Relaxed crystal structures

Rb2Te2 (P-62m), relaxed in r2SCAN+rVV10:
{"group": "P-62m", "cell": {"a": 9.911, "c": 6.578}, "sites": [["Rb", "3f", 0.3193, 0, 0], ["Rb", "3g", 0.6532, 0, 0.5], ["Te", "4h", "1/3", "2/3", 0.2136], ["Te", "2e", 0, 0, 0.2876]]}

TlTe (P-62m), relaxed in r2SCAN+rVV10:
{"group": "P-62m", "cell": {"a": 9.24, "c": 6.304}, "sites": [["Tl", "3f", 0.3209, 0, 0], ["Tl", "3g", 0.6539, 0, 0.5], ["Te", "4h", "1/3", "2/3", 0.2221], ["Te", "2e", 0, 0, 0.2794]]}

TlS (P-62m), relaxed in r2SCAN+rVV10:
{"group": "P-62m", "cell": {"a": 8.685, "c": 5.294}, "sites": [["Tl", "3f", 0.3158, 0, 0], ["Tl", "3g", 0.6485, 0, 0.5], ["S", "4h", "1/3", "2/3", 0.1973], ["S", "2e", 0, 0, 0.3037]]}

K2Te2 (P-62m), relaxed in r2SCAN+rVV10:
{"group": "P-62m", "cell": {"a": 9.465, "c": 6.473}, "sites": [["K", "3f", 0.3199, 0, 0], ["K", "3g", 0.6537, 0, 0.5], ["Te", "4h", "1/3", "2/3", 0.2172], ["Te", "2e", 0, 0, 0.2839]]}

CsPt (P63/mmc), relaxed in r2SCAN+rVV10:
{"group": "P6_3/mmc", "cell": {"a": 5.776, "c": 4.935}, "sites": [["Cs", "2c", "1/3", "2/3", 0.25], ["Pt", "2a", 0, 0, 0]]}

CsAu (P63/mmc), relaxed in r2SCAN+rVV10:
{"group": "P6_3/mmc", "cell": {"a": 5.777, "c": 5.359}, "sites": [["Cs", "2c", "1/3", "2/3", 0.25], ["Au", "2a", 0, 0, 0]]}

CaAs (P-62m), relaxed in r2SCAN+rVV10:
{"group": "P-62m", "cell": {"a": 7.831, "c": 5.884}, "sites": [["Ca", "3f", 0.3156, 0, 0], ["Ca", "3g", 0.6497, 0, 0.5], ["As", "4h", "1/3", "2/3", 0.2171], ["As", "2e", 0, 0, 0.2878]]}

KPo (P63/mmc), relaxed in r2SCAN+rVV10:
{"group": "P6_3/mmc", "cell": {"a": 5.605, "c": 6.487}, "sites": [["K", "2c", "1/3", "2/3", 0.25], ["Po", "2a", 0, 0, 0]]}

CsPo (P-62m), relaxed in r2SCAN+rVV10:
{"group": "P-62m", "cell": {"a": 10.708, "c": 6.705}, "sites": [["Cs", "3f", 0.3254, 0, 0], ["Cs", "3g", 0.659, 0, 0.5], ["Po", "4h", "1/3", "2/3", 0.2237], ["Po", "2e", 0, 0, 0.2772]]}

Rb2Se2 (P-62m), relaxed in r2SCAN+rVV10:
{"group": "P-62m", "cell": {"a": 9.272, "c": 6.146}, "sites": [["Rb", "3f", 0.3133, 0, 0], ["Rb", "3g", 0.6479, 0, 0.5], ["Se", "4h", "1/3", "2/3", 0.1968], ["Se", "2e", 0, 0, 0.3045]]}

Fr2Se2 (P-62m), relaxed in r2SCAN+rVV10:
{"group": "P-62m", "cell": {"a": 10.007, "c": 6.274}, "sites": [["Fr", "3f", 0.3138, 0, 0], ["Fr", "3g", 0.6486, 0, 0.5], ["Se", "4h", "1/3", "2/3", 0.1922], ["Se", "2e", 0, 0, 0.309]]}

K3Te2Se (P-62m), relaxed in r2SCAN+rVV10:
{"group": "P-62m", "cell": {"a": 9.214, "c": 6.386}, "sites": [["K", "3f", 0.3001, 0, 0], ["K", "3g", 0.665, 0, 0.5], ["Te", "4h", "1/3", "2/3", 0.2194], ["Se", "2e", 0, 0, 0.3106]]}
